Relaxed surfaces of Sr3Sb2Te2S4 (R-3m)

Miller indices refer to the conventional cell with roughly a = 4.3 Å, c = 61.7 Å. A slab's termination, or an adsorbate's site, needn't be the most stable one. Unless it was free, the lattice is the bulk crystal's, which may come from another functional.

A (0001) slab (4 S, 2 Sb, 3 Sr and 2 Te atoms), relaxed in r2SCAN+rVV10:
11
Lattice="4.2182 0 0 -2.1091 3.6531 0 0 0 32.6775" pbc="T T F"
Te 0 0 7.7
Sb 2.109 1.218 9.396
S 0 2.435 11.136
Sr 0 0 12.843
S 2.109 1.218 14.59
Sr 0 2.435 16.339
S 0 0 18.088
Sr 2.109 1.218 19.835
S 0 2.435 21.542
Sb 0 0 23.282
Te 2.109 1.218 24.978
